Relaxed structures from a DFT study of these cases:
- a 2-atom Ti cluster on bare GaN(10-10)
- a single Ti adatom on bare GaN(10-10)
- a 3-atom Ti cluster on bare GaN(10-10)
- a 4-atom Ti cluster on bare GaN(10-10)
- a 5-atom Ti cluster on bare GaN(10-10)
- a 6-atom Ti cluster on bare GaN(10-10)

They can include metastable forms and reference structures, such as a clean host or a free molecule. Learned potentials proposed many of the starting structures, and made any amorphous part.

A slab (Ga48N48Ti5, net moment 4 μB), relaxed in r2SCAN+rVV10 with the first 48 atoms held:
101
Lattice="10.8451 0 0 -4.9375 9.0948 0 0 0 27.6" pbc="T T F"
N 8.517 0.959 2
N 0.464 2.475 2
N 3.256 3.991 2
N 6.048 5.507 2
N -2.005 7.022 2
N 0.787 8.538 2
Ga 1.319 0.9 2.248
Ga 4.111 2.416 2.248
Ga 6.903 3.932 2.248
Ga -1.15 5.448 2.248
Ga 1.642 6.964 2.248
Ga 4.434 8.479 2.248
Ga 6.825 0.746 2.797
Ga -1.228 2.262 2.797
Ga 1.564 3.778 2.797
Ga 4.356 5.293 2.797
Ga -3.697 6.809 2.797
Ga -0.904 8.325 2.797
N 3.105 0.939 2.882
N 5.898 2.455 2.882
N -2.156 3.97 2.882
N 0.637 5.486 2.882
N 3.429 7.002 2.882
N -4.624 8.518 2.882
N 7.118 0.207 4.729
N -0.935 1.723 4.729
N 1.857 3.238 4.729
N 4.649 4.754 4.729
N -3.404 6.27 4.729
N -0.612 7.786 4.729
Ga -0.011 0.02 4.779
Ga 2.781 1.536 4.779
Ga 5.573 3.052 4.779
Ga -2.48 4.567 4.779
Ga 0.312 6.083 4.779
Ga 3.105 7.599 4.779
N 1.699 0.199 5.649
Ga 8.215 1.514 5.622
N 4.491 1.715 5.649
Ga 0.162 3.03 5.622
N 7.284 3.231 5.649
Ga 2.955 4.546 5.622
N -0.77 4.747 5.649
Ga 5.747 6.062 5.622
N 2.023 6.263 5.649
Ga -2.306 7.578 5.622
N 4.815 7.778 5.649
Ga 0.486 9.093 5.622
Ga -1.093 5.343 7.438
Ga 1.399 0.753 7.478
N 8.495 0.958 7.49
Ga 4.204 2.293 7.516
N 0.475 2.455 7.452
Ga 6.941 3.78 7.5
N 3.268 4.005 7.489
N 6.034 5.509 7.486
Ga 1.749 6.851 7.503
N -2.014 7.045 7.472
Ga 4.485 8.339 7.515
N 0.789 8.55 7.495
N -2.141 3.968 8.286
N 0.63 5.472 8.287
Ga 6.796 0.764 8.442
N 3.085 0.965 8.398
Ga -1.206 2.269 8.363
Ga 1.545 3.763 8.362
Ga 4.356 5.329 8.434
Ga 7.126 6.835 8.392
Ga -0.912 8.349 8.416
N -4.639 8.555 8.397
N 5.874 2.492 8.496
N 3.413 7.045 8.496
Ga -2.418 4.53 10.057
Ga 0.326 5.999 10.066
Ga 10.796 0.087 10.198
Ga 2.749 1.61 10.191
N -0.921 1.803 10.232
N 1.779 3.273 10.235
N 7.445 6.206 10.175
N -0.568 7.727 10.208
N 7.124 0.243 10.339
N 4.62 4.763 10.326
Ga 5.54 3.027 10.443
Ga 3.142 7.618 10.445
Ga 8.178 1.714 10.918
Ga 2.817 4.686 10.911
Ga -2.318 7.548 11.133
N 1.668 0.242 11.217
N 7.336 3.356 11.209
N 1.907 6.285 11.197
N 4.369 1.699 11.258
N -0.929 5.028 11.276
Ga 5.766 6.009 11.326
N 4.905 7.863 11.263
Ga 0.508 9.08 11.366
Ga 0.165 3.026 11.662
Ti -2.743 5.292 12.432
Ti -0.206 6.755 12.404
Ti 3.175 0.576 12.634
Ti -4.401 8.168 12.658
Ti -2.114 7.367 13.881

A slab (Ga48N48Ti5, net moment 6 μB), relaxed in r2SCAN+rVV10 with the first 48 atoms held:
101
Lattice="10.8451 0 0 -4.9375 9.0948 0 0 0 27.6" pbc="T T F"
N 8.517 0.959 2
N 0.464 2.475 2
N 3.256 3.991 2
N 6.048 5.507 2
N -2.005 7.022 2
N 0.787 8.538 2
Ga 1.319 0.9 2.248
Ga 4.111 2.416 2.248
Ga 6.903 3.932 2.248
Ga -1.15 5.448 2.248
Ga 1.642 6.964 2.248
Ga 4.434 8.479 2.248
Ga 6.825 0.746 2.797
Ga -1.228 2.262 2.797
Ga 1.564 3.778 2.797
Ga 4.356 5.293 2.797
Ga -3.697 6.809 2.797
Ga -0.904 8.325 2.797
N 3.105 0.939 2.882
N 5.898 2.455 2.882
N -2.156 3.97 2.882
N 0.637 5.486 2.882
N 3.429 7.002 2.882
N -4.624 8.518 2.882
N 7.118 0.207 4.729
N -0.935 1.723 4.729
N 1.857 3.238 4.729
N 4.649 4.754 4.729
N -3.404 6.27 4.729
N -0.612 7.786 4.729
Ga -0.011 0.02 4.779
Ga 2.781 1.536 4.779
Ga 5.573 3.052 4.779
Ga -2.48 4.567 4.779
Ga 0.312 6.083 4.779
Ga 3.105 7.599 4.779
N 1.699 0.199 5.649
Ga 8.215 1.514 5.622
N 4.491 1.715 5.649
Ga 0.162 3.03 5.622
N 7.284 3.231 5.649
Ga 2.955 4.546 5.622
N -0.77 4.747 5.649
Ga 5.747 6.062 5.622
N 2.023 6.263 5.649
Ga -2.306 7.578 5.622
N 4.815 7.778 5.649
Ga 0.486 9.093 5.622
Ga 6.965 3.836 7.428
Ga 1.404 0.765 7.54
N 8.529 0.932 7.452
Ga 4.15 2.273 7.485
N 0.47 2.486 7.497
N 3.247 4.002 7.492
Ga -1.049 5.337 7.496
N 6.046 5.534 7.478
Ga 1.678 6.822 7.498
N -2.004 7.035 7.496
Ga 4.532 8.33 7.488
N 0.759 8.537 7.491
Ga 6.839 0.758 8.336
N 5.921 2.464 8.28
N 8.692 3.933 8.286
Ga 9.611 2.208 8.384
Ga 1.556 3.824 8.419
Ga 4.35 5.315 8.413
Ga -3.707 6.862 8.425
N 3.402 7.018 8.357
N 6.184 8.553 8.446
N 3.1 0.992 8.458
N 0.607 5.537 8.494
Ga -0.946 8.348 8.465
Ga 5.64 3.018 10.045
Ga 8.352 4.516 10.018
Ga 3.046 7.641 10.123
N 7.13 0.28 10.206
N 4.684 4.71 10.214
N -3.357 6.241 10.214
N 9.844 1.692 10.272
N 1.812 3.273 10.301
Ga 0.019 -0.001 10.375
Ga 2.764 1.535 10.396
Ga 0.298 6.129 10.43
N -0.619 7.837 10.36
Ga 5.367 0.205 10.912
Ga 0.027 3.136 10.91
N 1.682 0.234 11.171
N 4.56 1.871 11.185
N -0.894 4.745 11.187
Ga 5.817 6.103 11.182
N 4.701 7.741 11.188
N 7.175 3.451 11.298
Ga 2.903 4.529 11.309
N 2.064 6.378 11.256
Ga 8.259 1.38 11.482
Ga -2.385 7.687 11.521
Ti 5.183 3.85 12.353
Ti -2.72 5.197 12.355
Ti 3.61 6.742 12.518
Ti 7.344 3.031 13.368
Ti 6.135 5.47 13.983

A slab (Ga48N48Ti5, net moment 6 μB), relaxed in r2SCAN+rVV10 with the first 48 atoms held:
101
Lattice="10.8451 0 0 -4.9375 9.0948 0 0 0 27.6" pbc="T T F"
N 8.517 0.959 2
N 0.464 2.475 2
N 3.256 3.991 2
N 6.048 5.507 2
N -2.005 7.022 2
N 0.787 8.538 2
Ga 1.319 0.9 2.248
Ga 4.111 2.416 2.248
Ga 6.903 3.932 2.248
Ga -1.15 5.448 2.248
Ga 1.642 6.964 2.248
Ga 4.434 8.479 2.248
Ga 6.825 0.746 2.797
Ga -1.228 2.262 2.797
Ga 1.564 3.778 2.797
Ga 4.356 5.293 2.797
Ga -3.697 6.809 2.797
Ga -0.904 8.325 2.797
N 3.105 0.939 2.882
N 5.898 2.455 2.882
N -2.156 3.97 2.882
N 0.637 5.486 2.882
N 3.429 7.002 2.882
N -4.624 8.518 2.882
N 7.118 0.207 4.729
N -0.935 1.723 4.729
N 1.857 3.238 4.729
N 4.649 4.754 4.729
N -3.404 6.27 4.729
N -0.612 7.786 4.729
Ga -0.011 0.02 4.779
Ga 2.781 1.536 4.779
Ga 5.573 3.052 4.779
Ga -2.48 4.567 4.779
Ga 0.312 6.083 4.779
Ga 3.105 7.599 4.779
N 1.699 0.199 5.649
Ga 8.215 1.514 5.622
N 4.491 1.715 5.649
Ga 0.162 3.03 5.622
N 7.284 3.231 5.649
Ga 2.955 4.546 5.622
N -0.77 4.747 5.649
Ga 5.747 6.062 5.622
N 2.023 6.263 5.649
Ga -2.306 7.578 5.622
N 4.815 7.778 5.649
Ga 0.486 9.093 5.622
Ga 1.367 0.753 7.475
N 8.527 0.973 7.494
Ga 4.205 2.288 7.478
N 0.467 2.474 7.462
Ga 6.97 3.8 7.508
N 3.262 3.987 7.463
Ga -1.099 5.312 7.477
N 6.028 5.516 7.488
Ga 1.741 6.855 7.48
N -2.008 7.027 7.482
Ga 4.499 8.338 7.544
N 0.783 8.543 7.489
N 3.103 0.932 8.31
N 0.646 5.496 8.302
Ga 6.812 0.77 8.38
Ga -1.198 2.296 8.407
N 5.877 2.476 8.421
Ga 1.562 3.79 8.362
N -2.164 4.001 8.407
Ga 4.309 5.304 8.398
Ga -3.715 6.855 8.37
Ga -0.909 8.322 8.431
N -4.637 8.564 8.442
N 3.382 7.025 8.485
Ga 2.741 1.563 10.05
Ga 0.385 6.024 10.085
N 1.855 3.248 10.166
N 4.64 4.71 10.243
N 7.385 6.271 10.223
N 7.158 0.255 10.251
N -0.842 1.755 10.287
Ga 5.61 3.032 10.314
Ga 8.324 4.569 10.265
N -0.612 7.726 10.253
Ga 0.003 0.013 10.36
Ga 3.075 7.59 10.426
Ga 8.226 1.691 10.882
Ga 5.616 6.183 10.884
N -0.794 4.878 11.082
N 1.767 0.288 11.184
N 4.353 1.782 11.153
N 7.298 3.242 11.16
N 4.808 7.789 11.181
Ga 5.527 0.187 11.271
Ga -2.438 7.526 11.265
Ga 0.316 3.024 11.383
Ga 3.109 4.211 11.373
N 1.799 6.421 11.384
Ti -0.184 7.221 12.315
Ti 3.222 0.708 12.468
Ti -0.835 4.746 12.955
Ti 1.698 5.432 13.067
Ti -1.852 7.426 14.037

A slab (Ga48N48Ti5, net moment 2 μB), relaxed in r2SCAN+rVV10 with the first 48 atoms held:
101
Lattice="10.8451 0 0 -4.9375 9.0948 0 0 0 27.6" pbc="T T F"
N 8.517 0.959 2
N 0.464 2.475 2
N 3.256 3.991 2
N 6.048 5.507 2
N -2.005 7.022 2
N 0.787 8.538 2
Ga 1.319 0.9 2.248
Ga 4.111 2.416 2.248
Ga 6.903 3.932 2.248
Ga -1.15 5.448 2.248
Ga 1.642 6.964 2.248
Ga 4.434 8.479 2.248
Ga 6.825 0.746 2.797
Ga -1.228 2.262 2.797
Ga 1.564 3.778 2.797
Ga 4.356 5.293 2.797
Ga -3.697 6.809 2.797
Ga -0.904 8.325 2.797
N 3.105 0.939 2.882
N 5.898 2.455 2.882
N -2.156 3.97 2.882
N 0.637 5.486 2.882
N 3.429 7.002 2.882
N -4.624 8.518 2.882
N 7.118 0.207 4.729
N -0.935 1.723 4.729
N 1.857 3.238 4.729
N 4.649 4.754 4.729
N -3.404 6.27 4.729
N -0.612 7.786 4.729
Ga -0.011 0.02 4.779
Ga 2.781 1.536 4.779
Ga 5.573 3.052 4.779
Ga -2.48 4.567 4.779
Ga 0.312 6.083 4.779
Ga 3.105 7.599 4.779
N 1.699 0.199 5.649
Ga 8.215 1.514 5.622
N 4.491 1.715 5.649
Ga 0.162 3.03 5.622
N 7.284 3.231 5.649
Ga 2.955 4.546 5.622
N -0.77 4.747 5.649
Ga 5.747 6.062 5.622
N 2.023 6.263 5.649
Ga -2.306 7.578 5.622
N 4.815 7.778 5.649
Ga 0.486 9.093 5.622
Ga 1.393 0.768 7.494
N 8.506 0.96 7.479
Ga 4.183 2.283 7.487
N 0.459 2.482 7.495
Ga 6.979 3.801 7.489
N 3.258 3.993 7.467
Ga -1.083 5.311 7.498
N 6.046 5.508 7.467
Ga 1.703 6.832 7.485
N -2.011 7.029 7.495
Ga 4.511 8.357 7.486
N 0.792 8.547 7.478
Ga 6.816 0.76 8.433
N 3.1 0.965 8.398
Ga 9.58 2.269 8.391
N 5.891 2.47 8.376
Ga 1.579 3.81 8.387
N 8.668 3.991 8.411
Ga 4.343 5.318 8.382
N 0.625 5.509 8.394
Ga 7.115 6.812 8.393
N 3.415 7.027 8.364
Ga -0.89 8.355 8.39
N -4.636 8.54 8.399
Ga 5.583 3.045 10.184
N 4.659 4.738 10.167
Ga 3.102 7.589 10.174
Ga 0.053 0.034 10.256
N 7.122 0.196 10.255
Ga 2.763 1.484 10.255
N 9.899 1.696 10.255
N 1.9 3.225 10.259
Ga -2.431 4.553 10.283
Ga 0.271 6.038 10.254
N 7.425 6.229 10.27
N -0.586 7.778 10.253
Ga 0.108 3.14 10.859
Ga -2.367 7.683 10.868
N 2.035 6.2 11.049
N 4.853 7.74 11.049
N 4.516 1.692 11.101
N 7.279 3.212 11.137
N 1.716 0.187 11.159
N -0.757 4.726 11.158
Ga 3.07 4.454 11.316
Ga 5.76 5.912 11.325
Ga 8.263 1.369 11.411
Ga 0.58 8.968 11.417
Ti 2.072 6.753 12.816
Ti 4.38 7.986 12.803
Ti 4.401 2.216 12.864
Ti 6.781 3.49 12.91
Ti 4.537 5.005 13.617

A slab (Ga48N48Ti5, net moment 2 μB), relaxed in r2SCAN+rVV10 with the first 48 atoms held:
101
Lattice="10.8451 0 0 -4.9375 9.0948 0 0 0 27.6" pbc="T T F"
N 8.517 0.959 2
N 0.464 2.475 2
N 3.256 3.991 2
N 6.048 5.507 2
N -2.005 7.022 2
N 0.787 8.538 2
Ga 1.319 0.9 2.248
Ga 4.111 2.416 2.248
Ga 6.903 3.932 2.248
Ga -1.15 5.448 2.248
Ga 1.642 6.964 2.248
Ga 4.434 8.479 2.248
Ga 6.825 0.746 2.797
Ga -1.228 2.262 2.797
Ga 1.564 3.778 2.797
Ga 4.356 5.293 2.797
Ga -3.697 6.809 2.797
Ga -0.904 8.325 2.797
N 3.105 0.939 2.882
N 5.898 2.455 2.882
N -2.156 3.97 2.882
N 0.637 5.486 2.882
N 3.429 7.002 2.882
N -4.624 8.518 2.882
N 7.118 0.207 4.729
N -0.935 1.723 4.729
N 1.857 3.238 4.729
N 4.649 4.754 4.729
N -3.404 6.27 4.729
N -0.612 7.786 4.729
Ga -0.011 0.02 4.779
Ga 2.781 1.536 4.779
Ga 5.573 3.052 4.779
Ga -2.48 4.567 4.779
Ga 0.312 6.083 4.779
Ga 3.105 7.599 4.779
N 1.699 0.199 5.649
Ga 8.215 1.514 5.622
N 4.491 1.715 5.649
Ga 0.162 3.03 5.622
N 7.284 3.231 5.649
Ga 2.955 4.546 5.622
N -0.77 4.747 5.649
Ga 5.747 6.062 5.622
N 2.023 6.263 5.649
Ga -2.306 7.578 5.622
N 4.815 7.778 5.649
Ga 0.486 9.093 5.622
Ga -1.093 5.343 7.435
Ga 1.399 0.752 7.479
N 8.496 0.956 7.49
Ga 4.201 2.294 7.516
N 0.476 2.453 7.452
Ga 6.939 3.781 7.499
N 3.27 4.006 7.49
N 6.035 5.51 7.491
Ga 1.749 6.851 7.499
N -2.016 7.044 7.474
Ga 4.487 8.337 7.515
N 0.791 8.551 7.491
N -2.139 3.966 8.282
N 0.632 5.47 8.282
Ga 6.795 0.768 8.435
N 3.083 0.969 8.401
Ga -1.205 2.267 8.36
Ga 1.547 3.76 8.36
Ga 4.354 5.33 8.436
Ga 7.126 6.833 8.401
Ga -0.913 8.357 8.402
N -4.638 8.553 8.4
N 5.872 2.494 8.495
N 3.41 7.044 8.496
Ga -2.414 4.52 10.052
Ga 0.316 5.999 10.052
Ga 10.795 0.085 10.201
Ga 2.746 1.605 10.204
N -0.92 1.808 10.234
N 1.776 3.273 10.236
N 7.456 6.202 10.19
N -0.561 7.734 10.191
N 7.123 0.245 10.332
N 4.614 4.771 10.333
Ga 5.536 3.034 10.44
Ga 3.141 7.621 10.44
Ga 8.175 1.716 10.912
Ga 2.808 4.69 10.913
Ga -2.299 7.563 11.118
N 1.679 0.237 11.214
N 4.375 1.695 11.25
N 7.331 3.355 11.202
N 1.893 6.291 11.204
N -0.922 5.025 11.273
Ga 5.748 6.042 11.332
N 4.897 7.865 11.251
Ga 0.503 9.084 11.328
Ga 0.157 3.033 11.647
Ti -2.765 5.315 12.407
Ti -0.157 6.739 12.404
Ti 3.236 0.542 12.67
Ti -4.36 8.2 12.67
Ti -2.189 7.364 13.898

A slab (Ga48N48Ti5, net moment 4 μB), relaxed in r2SCAN+rVV10 with the first 48 atoms held:
101
Lattice="10.8451 0 0 -4.9375 9.0948 0 0 0 27.6" pbc="T T F"
N 8.517 0.959 2
N 0.464 2.475 2
N 3.256 3.991 2
N 6.048 5.507 2
N -2.005 7.022 2
N 0.787 8.538 2
Ga 1.319 0.9 2.248
Ga 4.111 2.416 2.248
Ga 6.903 3.932 2.248
Ga -1.15 5.448 2.248
Ga 1.642 6.964 2.248
Ga 4.434 8.479 2.248
Ga 6.825 0.746 2.797
Ga -1.228 2.262 2.797
Ga 1.564 3.778 2.797
Ga 4.356 5.293 2.797
Ga -3.697 6.809 2.797
Ga -0.904 8.325 2.797
N 3.105 0.939 2.882
N 5.898 2.455 2.882
N -2.156 3.97 2.882
N 0.637 5.486 2.882
N 3.429 7.002 2.882
N -4.624 8.518 2.882
N 7.118 0.207 4.729
N -0.935 1.723 4.729
N 1.857 3.238 4.729
N 4.649 4.754 4.729
N -3.404 6.27 4.729
N -0.612 7.786 4.729
Ga -0.011 0.02 4.779
Ga 2.781 1.536 4.779
Ga 5.573 3.052 4.779
Ga -2.48 4.567 4.779
Ga 0.312 6.083 4.779
Ga 3.105 7.599 4.779
N 1.699 0.199 5.649
Ga 8.215 1.514 5.622
N 4.491 1.715 5.649
Ga 0.162 3.03 5.622
N 7.284 3.231 5.649
Ga 2.955 4.546 5.622
N -0.77 4.747 5.649
Ga 5.747 6.062 5.622
N 2.023 6.263 5.649
Ga -2.306 7.578 5.622
N 4.815 7.778 5.649
Ga 0.486 9.093 5.622
Ga 1.4 0.777 7.494
N 8.516 0.974 7.474
Ga 4.183 2.279 7.469
N 0.464 2.487 7.495
Ga 6.982 3.811 7.497
N 3.258 3.986 7.461
Ga -1.082 5.313 7.523
N 6.056 5.519 7.478
Ga 1.687 6.825 7.486
N -2.007 7.028 7.482
Ga 4.496 8.359 7.466
N 0.782 8.539 7.473
Ga 4.348 5.315 8.338
N 6.204 8.524 8.35
Ga 6.828 0.743 8.396
N 3.122 0.958 8.392
Ga 9.586 2.316 8.418
N 5.885 2.458 8.384
Ga 1.557 3.816 8.393
N 8.643 4.01 8.435
N 0.631 5.514 8.428
Ga -3.686 6.815 8.434
N 3.411 7.015 8.363
Ga -0.897 8.309 8.425
Ga 10.767 0.08 10.103
N 7.107 0.161 10.219
Ga 2.954 1.595 10.215
N 9.851 1.747 10.226
Ga 5.538 2.954 10.197
N 1.995 3.321 10.232
N 4.661 4.761 10.167
Ga 3.075 7.541 10.168
Ga -2.423 4.52 10.347
Ga 0.305 5.954 10.346
N -3.357 6.27 10.281
N -0.576 7.72 10.257
N 1.688 0.223 10.891
N 4.824 7.767 11.055
N -0.744 4.644 11.18
N 2.122 6.165 11.246
N 7.17 3.165 11.274
Ti 3.134 4.426 11.262
Ga 5.846 6.057 11.307
Ga -2.254 7.597 11.269
Ga 0.506 9.034 11.252
Ga 8.25 1.372 11.382
Ga 0.139 2.975 11.413
Ti 1.338 0.767 12.579
Ti 4.064 1.673 12.728
N 4.276 3.511 12.74
Ti 6.157 3.888 12.769
Ti 4.675 8.427 12.768
Ga 2.097 7.341 12.868

A slab (Ga48N48Ti5), relaxed in PBEsol with the first 48 atoms held:
101
Lattice="10.8451 0 0 -4.9375 9.0948 0 0 0 27.6" pbc="T T F"
N 8.517 0.959 2
N 0.464 2.475 2
N 3.256 3.991 2
N 6.048 5.507 2
N -2.005 7.022 2
N 0.787 8.538 2
Ga 1.319 0.9 2.248
Ga 4.111 2.416 2.248
Ga 6.903 3.932 2.248
Ga -1.15 5.448 2.248
Ga 1.642 6.964 2.248
Ga 4.434 8.479 2.248
Ga 6.825 0.746 2.797
Ga -1.228 2.262 2.797
Ga 1.564 3.778 2.797
Ga 4.356 5.293 2.797
Ga -3.697 6.809 2.797
Ga -0.904 8.325 2.797
N 3.105 0.939 2.882
N 5.898 2.455 2.882
N -2.156 3.97 2.882
N 0.637 5.486 2.882
N 3.429 7.002 2.882
N -4.624 8.518 2.882
N 7.118 0.207 4.729
N -0.935 1.723 4.729
N 1.857 3.238 4.729
N 4.649 4.754 4.729
N -3.404 6.27 4.729
N -0.612 7.786 4.729
Ga -0.011 0.02 4.779
Ga 2.781 1.536 4.779
Ga 5.573 3.052 4.779
Ga -2.48 4.567 4.779
Ga 0.312 6.083 4.779
Ga 3.105 7.599 4.779
N 1.699 0.199 5.649
Ga 8.215 1.514 5.622
N 4.491 1.715 5.649
Ga 0.162 3.03 5.622
N 7.284 3.231 5.649
Ga 2.955 4.546 5.622
N -0.77 4.747 5.649
Ga 5.747 6.062 5.622
N 2.023 6.263 5.649
Ga -2.306 7.578 5.622
N 4.815 7.778 5.649
Ga 0.486 9.093 5.622
Ga 1.392 0.767 7.5
N 8.506 0.961 7.485
Ga 4.18 2.28 7.49
N 0.459 2.483 7.503
Ga 6.98 3.8 7.49
N 3.253 3.991 7.466
Ga -1.078 5.313 7.5
N 6.05 5.509 7.466
Ga 1.703 6.834 7.492
N -2.009 7.031 7.503
Ga 4.51 8.357 7.492
N 0.792 8.548 7.485
Ga 6.821 0.753 8.448
N 3.098 0.963 8.407
Ga 9.583 2.264 8.408
N 5.894 2.461 8.371
Ga 1.578 3.811 8.401
N 8.673 3.99 8.408
Ga 4.338 5.327 8.367
N 0.624 5.512 8.408
Ga 7.113 6.816 8.402
N 3.412 7.034 8.377
Ga -0.888 8.355 8.408
N 6.206 8.542 8.409
N 4.659 4.737 10.136
Ga 5.573 3.053 10.169
Ga 3.111 7.588 10.207
Ga 0.048 0.032 10.274
N 7.127 0.191 10.279
Ga 2.747 1.48 10.267
N 9.891 1.691 10.286
N 1.902 3.227 10.279
Ga -2.414 4.566 10.268
Ga 0.27 6.04 10.273
N 7.426 6.226 10.28
N -0.575 7.785 10.285
Ga 0.106 3.142 10.877
Ga -2.368 7.685 10.877
N 4.492 1.727 11.096
N 7.273 3.238 11.098
N 2.034 6.2 11.059
N 4.861 7.734 11.06
N 1.71 0.183 11.182
N -0.761 4.73 11.181
Ga 3.122 4.42 11.327
Ga 5.761 5.853 11.327
Ga 8.253 1.354 11.46
Ga 0.601 8.974 11.461
Ti 2.235 6.494 12.84
Ti 4.503 7.724 12.841
Ti 4.547 2.19 12.851
Ti 6.848 3.438 12.853
Ti 4.543 4.951 13.598

A slab (Ga48N48Ti5), relaxed in rev-vdW-DF2 with the first 48 atoms held:
101
Lattice="10.8451 0 0 -4.9375 9.0948 0 0 0 27.6" pbc="T T F"
N 8.517 0.959 2
N 0.464 2.475 2
N 3.256 3.991 2
N 6.048 5.507 2
N -2.005 7.022 2
N 0.787 8.538 2
Ga 1.319 0.9 2.248
Ga 4.111 2.416 2.248
Ga 6.903 3.932 2.248
Ga -1.15 5.448 2.248
Ga 1.642 6.964 2.248
Ga 4.434 8.479 2.248
Ga 6.825 0.746 2.797
Ga -1.228 2.262 2.797
Ga 1.564 3.778 2.797
Ga 4.356 5.293 2.797
Ga -3.697 6.809 2.797
Ga -0.904 8.325 2.797
N 3.105 0.939 2.882
N 5.898 2.455 2.882
N -2.156 3.97 2.882
N 0.637 5.486 2.882
N 3.429 7.002 2.882
N -4.624 8.518 2.882
N 7.118 0.207 4.729
N -0.935 1.723 4.729
N 1.857 3.238 4.729
N 4.649 4.754 4.729
N -3.404 6.27 4.729
N -0.612 7.786 4.729
Ga -0.011 0.02 4.779
Ga 2.781 1.536 4.779
Ga 5.573 3.052 4.779
Ga -2.48 4.567 4.779
Ga 0.312 6.083 4.779
Ga 3.105 7.599 4.779
N 1.699 0.199 5.649
Ga 8.215 1.514 5.622
N 4.491 1.715 5.649
Ga 0.162 3.03 5.622
N 7.284 3.231 5.649
Ga 2.955 4.546 5.622
N -0.77 4.747 5.649
Ga 5.747 6.062 5.622
N 2.023 6.263 5.649
Ga -2.306 7.578 5.622
N 4.815 7.778 5.649
Ga 0.486 9.093 5.622
Ga 1.395 0.764 7.519
N 8.505 0.961 7.5
Ga 4.181 2.276 7.508
N 0.459 2.484 7.517
Ga 6.982 3.796 7.508
N 3.254 3.992 7.482
Ga -1.077 5.31 7.519
N 6.048 5.509 7.481
Ga 1.704 6.829 7.508
N -2.01 7.031 7.517
Ga 4.513 8.354 7.508
N 0.792 8.549 7.5
N 3.098 0.965 8.447
Ga 9.585 2.26 8.44
N 5.894 2.461 8.406
Ga 1.581 3.805 8.434
N 8.672 3.99 8.447
Ga 4.343 5.318 8.408
N 0.625 5.511 8.444
Ga 7.116 6.81 8.435
N 3.413 7.031 8.407
Ga -0.886 8.351 8.44
N 6.207 8.541 8.445
Ga 6.824 0.748 8.487
Ga 5.577 3.046 10.215
N 4.658 4.738 10.195
Ga 3.111 7.587 10.242
Ga 0.048 0.029 10.322
N 7.125 0.195 10.334
Ga 2.755 1.479 10.323
N 9.889 1.694 10.328
N 1.904 3.231 10.326
Ga -2.417 4.559 10.323
Ga 0.273 6.038 10.322
N 7.421 6.226 10.326
N -0.577 7.787 10.328
Ga 0.111 3.135 10.958
Ga -2.366 7.678 10.959
N 2.035 6.213 11.134
N 4.849 7.741 11.134
N 4.496 1.738 11.184
N 7.262 3.24 11.185
N 1.706 0.188 11.256
N -0.764 4.734 11.256
Ga 3.119 4.42 11.405
Ga 5.763 5.855 11.406
Ga 8.267 1.344 11.545
Ga 0.601 8.956 11.545
Ti 2.209 6.521 12.927
Ti 4.497 7.762 12.928
Ti 4.534 2.2 12.953
Ti 6.851 3.459 12.953
Ti 4.535 4.966 13.708

A slab (Ga48N48Ti5, net moment 1.8 μB), relaxed in PBEsol with the first 48 atoms held:
101
Lattice="10.8451 0 0 -4.9375 9.0948 0 0 0 27.6" pbc="T T F"
N 8.517 0.959 2
N 0.464 2.475 2
N 3.256 3.991 2
N 6.048 5.507 2
N -2.005 7.022 2
N 0.787 8.538 2
Ga 1.319 0.9 2.248
Ga 4.111 2.416 2.248
Ga 6.903 3.932 2.248
Ga -1.15 5.448 2.248
Ga 1.642 6.964 2.248
Ga 4.434 8.479 2.248
Ga 6.825 0.746 2.797
Ga -1.228 2.262 2.797
Ga 1.564 3.778 2.797
Ga 4.356 5.293 2.797
Ga -3.697 6.809 2.797
Ga -0.904 8.325 2.797
N 3.105 0.939 2.882
N 5.898 2.455 2.882
N -2.156 3.97 2.882
N 0.637 5.486 2.882
N 3.429 7.002 2.882
N -4.624 8.518 2.882
N 7.118 0.207 4.729
N -0.935 1.723 4.729
N 1.857 3.238 4.729
N 4.649 4.754 4.729
N -3.404 6.27 4.729
N -0.612 7.786 4.729
Ga -0.011 0.02 4.779
Ga 2.781 1.536 4.779
Ga 5.573 3.052 4.779
Ga -2.48 4.567 4.779
Ga 0.312 6.083 4.779
Ga 3.105 7.599 4.779
N 1.699 0.199 5.649
Ga 8.215 1.514 5.622
N 4.491 1.715 5.649
Ga 0.162 3.03 5.622
N 7.284 3.231 5.649
Ga 2.955 4.546 5.622
N -0.77 4.747 5.649
Ga 5.747 6.062 5.622
N 2.023 6.263 5.649
Ga -2.306 7.578 5.622
N 4.815 7.778 5.649
Ga 0.486 9.093 5.622
Ga -1.093 5.343 7.439
Ga 1.399 0.752 7.481
N 8.495 0.955 7.496
Ga 4.203 2.294 7.516
N 0.476 2.452 7.458
Ga 6.939 3.78 7.502
N 3.271 4.007 7.496
N 6.033 5.509 7.497
Ga 1.751 6.851 7.502
N -2.017 7.044 7.478
Ga 4.486 8.335 7.516
N 0.793 8.552 7.497
N -2.139 3.965 8.294
N 0.632 5.469 8.294
Ga 6.797 0.769 8.447
N 3.083 0.969 8.415
Ga -1.207 2.266 8.364
Ga 1.549 3.762 8.364
Ga 4.353 5.33 8.448
Ga 7.126 6.83 8.403
Ga -0.91 8.355 8.403
N -4.638 8.552 8.414
N 5.87 2.495 8.511
N 3.41 7.047 8.511
Ga -2.415 4.509 10.069
Ga 0.326 5.997 10.069
Ga 10.778 0.092 10.206
Ga 2.752 1.623 10.207
N -0.925 1.816 10.246
N 1.773 3.281 10.247
N 7.455 6.192 10.194
N -0.554 7.731 10.195
N 7.12 0.248 10.354
N 4.614 4.775 10.355
Ga 5.535 3.035 10.455
Ga 3.139 7.622 10.455
Ga 8.168 1.725 10.931
Ga 2.804 4.701 10.931
Ga -2.299 7.563 11.09
N 7.324 3.365 11.236
N 1.888 6.302 11.236
N 1.67 0.253 11.25
N 4.363 1.701 11.287
N -0.94 5.061 11.317
N 4.897 7.878 11.287
Ga 5.749 6.038 11.352
Ga 0.505 9.079 11.351
Ga 0.166 3.023 11.662
Ti -2.763 5.381 12.393
Ti -0.215 6.767 12.392
Ti 3.215 0.53 12.627
Ti -4.341 8.206 12.626
Ti -2.191 7.365 13.785
